Relaxed surfaces of MgCoGa2 (Cmcm)

Miller indices refer to the conventional cell with roughly a = 3.8 Å, b = 9.2 Å, c = 7.1 Å. A slab's termination, or an adsorbate's site, needn't be the most stable one. Unless it was free, the lattice is the bulk crystal's, which may come from another functional.

A (001) slab (4 Co, 8 Ga and 4 Mg atoms), relaxed in r2SCAN:
16
Lattice="3.8565 0 0 1.9283 4.6438 0 0 0 27.1342" pbc="T T F"
Ga 3.857 3.107 7.228
Mg 3.857 0.523 8.376
Co 1.928 2.611 8.403
Ga 3.857 3.238 9.85
Ga 1.928 1.404 10.507
Co 3.857 2.024 11.902
Mg 1.928 4.053 11.908
Ga 1.928 1.353 13.18
Ga 3.857 3.29 13.955
Mg 3.857 0.591 15.226
Co 1.928 2.62 15.232
Ga 3.857 3.24 16.627
Ga 1.928 1.405 17.284
Co 3.857 2.033 18.731
Mg 1.928 4.121 18.758
Ga 1.928 1.537 19.906

A (112) slab (10 Co, 20 Ga and 10 Mg atoms), relaxed in r2SCAN:
40
Lattice="5.0282 0 0 -2.0704 9.8317 0 0 0 25.3958" pbc="T T F"
Ga 3.058 1.059 7.284
Co -0.359 8.993 7.426
Ga -0.345 6.653 7.656
Mg -0.585 3.644 7.787
Ga 1.855 5.127 7.866
Mg 2.079 8.216 7.875
Co 1.941 2.839 8.329
Ga 0.486 0.934 8.395
Co 3.188 6.288 9.494
Ga -0.513 8.394 9.679
Mg 3.005 1.058 10.175
Ga 2.999 3.964 10.198
Ga 0.58 2.748 10.376
Mg 0.557 5.702 10.486
Co 0.401 0.346 10.793
Ga 2.079 8.115 10.811
Ga 3.074 5.853 11.997
Co 1.68 3.873 12.243
Ga 1.545 1.46 12.608
Mg -0.536 8.372 12.568
Ga 4.074 0.14 12.788
Mg 4.085 3.06 12.828
Co 1.869 7.559 13.152
Ga 0.476 5.579 13.399
Co 0.19 1.254 14.603
Ga 1.47 3.317 14.585
Mg 2.992 5.73 14.91
Ga 2.969 8.684 15.02
Mg 2.615 0.542 15.221
Ga 0.55 7.467 15.198
Ga 4.063 3.038 15.717
Co 0.361 5.144 15.902
Ga 0.105 0.666 17.001
Co 1.608 8.592 17.067
Mg 1.47 3.216 17.521
Ga 1.694 6.305 17.53
Mg -0.894 7.787 17.609
Ga 3.894 4.778 17.74
Co 3.908 2.439 17.97
Ga 2.561 0.541 18.111

A (010) slab (4 Co, 8 Ga and 4 Mg atoms), relaxed in RPBE:
16
Lattice="3.8433 0 0 0 7.1202 0 0 0 22.6571" pbc="T T F"
Mg 0 5.34 7.396
Ga 1.922 0.436 8.039
Ga 1.922 3.124 8.039
Co 0 1.78 8.704
Co 1.922 5.34 9.125
Ga 0 3.918 9.997
Ga 0 6.762 9.997
Mg 1.922 1.78 10.797
Mg 1.922 5.34 11.86
Ga 0 0.358 12.66
Ga 0 3.202 12.66
Co 1.922 1.78 13.532
Co 0 5.34 13.953
Ga 1.922 3.996 14.618
Ga 1.922 6.684 14.618
Mg 0 1.78 15.261

A (010) slab with N added as an adsorbate (8 Co, 16 Ga, 8 Mg and 1 N atoms), relaxed in RPBE with the first 18 atoms held:
33
Lattice="-7.6866 0 0 -3.8433 -7.1202 0 0 0 22.6571" pbc="T T F"
Mg -7.687 -1.78 6.146
Mg -3.843 -1.78 6.146
Ga -9.608 -6.684 6.789
Ga -5.765 -6.684 6.789
Ga -9.608 -3.996 6.789
Ga -5.765 -3.996 6.789
Co -7.687 -5.34 7.454
Co -3.843 -5.34 7.454
Co -5.765 -1.78 7.875
Co -1.922 -1.78 7.875
Ga -7.687 -3.202 8.747
Ga -3.843 -3.202 8.747
Ga -7.687 -0.358 8.747
Ga -3.843 -0.358 8.747
Mg -9.608 -5.34 9.547
Mg -5.765 -5.34 9.547
Mg -5.765 -1.78 10.61
Mg -1.922 -1.78 10.61
Ga -7.684 -3.941 11.404
Ga -3.846 -3.941 11.404
Ga -7.639 -6.775 11.468
Ga -3.891 -6.775 11.468
Co -5.765 -5.286 12.245
Co -9.608 -5.363 12.291
Co -7.751 -1.814 12.721
Co -3.779 -1.814 12.721
Ga -5.765 -3.02 13.295
Ga -5.765 -0.424 13.322
Ga -1.922 -3.191 13.401
Ga -1.922 -0.498 13.632
Mg -7.719 -5.263 14.12
Mg -3.811 -5.263 14.12
N -5.765 -5.791 14.241

A (010) slab with N added as an adsorbate (8 Co, 16 Ga, 8 Mg and 1 N atoms), relaxed in RPBE with the first 18 atoms held:
33
Lattice="-7.6866 0 0 -3.8433 -7.1202 0 0 0 22.6571" pbc="T T F"
Mg -7.687 -1.78 6.146
Mg -3.843 -1.78 6.146
Ga -9.608 -6.684 6.789
Ga -5.765 -6.684 6.789
Ga -9.608 -3.996 6.789
Ga -5.765 -3.996 6.789
Co -7.687 -5.34 7.454
Co -3.843 -5.34 7.454
Co -5.765 -1.78 7.875
Co -1.922 -1.78 7.875
Ga -7.687 -3.202 8.747
Ga -3.843 -3.202 8.747
Ga -7.687 -0.358 8.747
Ga -3.843 -0.358 8.747
Mg -9.608 -5.34 9.547
Mg -5.765 -5.34 9.547
Mg -5.765 -1.78 10.61
Mg -1.922 -1.78 10.61
Ga -7.662 -6.771 11.434
Ga -3.867 -6.771 11.435
Ga -7.662 -3.909 11.434
Ga -3.867 -3.909 11.435
Co -5.764 -5.34 12.169
Co -9.608 -5.34 12.257
Co -7.686 -1.78 12.781
Co -3.843 -1.78 12.781
Ga -1.921 -3.15 13.351
Ga -5.764 -0.41 13.351
Ga -5.765 -3.149 13.514
Ga -1.921 -0.411 13.514
Mg -7.789 -5.34 14.108
N -5.764 -5.34 14.146
Mg -3.739 -5.34 14.109
